Relaxed structures: Pm-3m TmMg(110) on R-3m CaCN2(01-12)

1 cell of TmMg(110) on 1 of CaCN2(01-12), with [001] along [2-1-10]; the film is strained by +1.8% and −1.8% in the plane and +0.5% along its normal. The learned potential PET-MAD placed the film on the substrate, for up to three pairs of terminations. DFT then relaxed up to 6 Å on each side of the interface, with the rest of the substrate held and the rest of the film rigid, and the same atoms of each slab alone.

The interface (7 C, 7 Ca, 5 Mg, 14 N and 5 Tm atoms), relaxed in r2SCAN+rVV10:
38
Lattice="3.6669 0 0 0 5.3789 0 0 0 46.08" pbc="T T F"
N 1.835 1.681 7.014
C 1.836 0.521 7.378
Ca 0.003 3.148 7.456
N 1.837 4.724 7.769
N 0 2.965 9.856
C 0 1.831 10.316
Ca 1.835 4.524 10.275
N 0.001 0.696 10.778
N 1.833 4.2 12.736
Ca 0 0.379 13.22
C 1.833 3.069 13.22
N 1.833 1.938 13.704
N 0 0.071 15.655
Ca 1.833 1.629 16.139
C 0 4.319 16.139
N 0 3.188 16.624
N 1.833 1.321 18.574
C 1.833 0.19 19.059
Ca 0 2.879 19.059
N 1.833 4.438 19.543
N 0.001 2.583 21.497
C 0.001 1.468 22.011
Ca 1.835 4.163 21.965
N 0.002 0.348 22.522
N 1.836 3.776 24.345
C 1.836 2.689 24.9
Ca 0.002 5.334 24.953
N 1.836 1.583 25.459
Tm 1.837 1.724 27.776
Mg 0.004 4.443 28.262
Mg 0.004 1.449 30.591
Tm 1.838 4.139 30.859
Tm 1.838 1.482 33.416
Mg 0.004 4.172 33.416
Mg 0.004 1.486 36.081
Tm 1.833 4.173 36.182
Tm 1.837 1.473 38.723
Mg 0.003 4.163 38.911

The slab of R-3m CaCN2(01-12) alone (7 C, 7 Ca and 14 N atoms), relaxed in r2SCAN+rVV10:
28
Lattice="3.6669 0 0 0 5.3789 0 0 0 32" pbc="T T F"
N 1.835 1.681 6.872
C 1.836 0.521 7.237
Ca 0.003 3.148 7.314
N 1.837 4.724 7.627
N 0 2.965 9.714
Ca 1.835 4.524 10.134
C 0 1.831 10.175
N 0.001 0.696 10.636
N 1.833 4.2 12.595
Ca 0 0.379 13.079
C 1.833 3.069 13.079
N 1.833 1.938 13.563
N 0 0.071 15.514
Ca 1.833 1.629 15.998
C 0 4.319 15.998
N 0 3.188 16.482
N 1.833 1.321 18.433
C 1.833 0.19 18.917
Ca 0 2.879 18.917
N 1.833 4.438 19.401
N 3.666 2.57 21.353
C 3.666 1.43 21.805
Ca 1.832 4.114 21.849
N 3.665 0.29 22.261
N 1.832 3.931 24.338
Ca 3.666 0.123 24.656
C 1.832 2.748 24.708
N 1.832 1.583 25.064

The strained slab of Pm-3m TmMg(110) alone (5 Mg and 5 Tm atoms), relaxed in r2SCAN+rVV10:
10
Lattice="3.6669 0 0 0 5.3789 0 0 0 24" pbc="T T F"
Mg 0.009 4.22 6.498
Tm 1.842 1.531 6.889
Tm 1.842 4.221 9.209
Mg 0.009 1.532 9.442
Tm 1.842 1.537 12.001
Mg 0.009 4.226 12.001
Mg 0.009 1.54 14.666
Tm 1.837 4.227 14.767
Tm 1.841 1.528 17.308
Mg 0.007 4.218 17.496
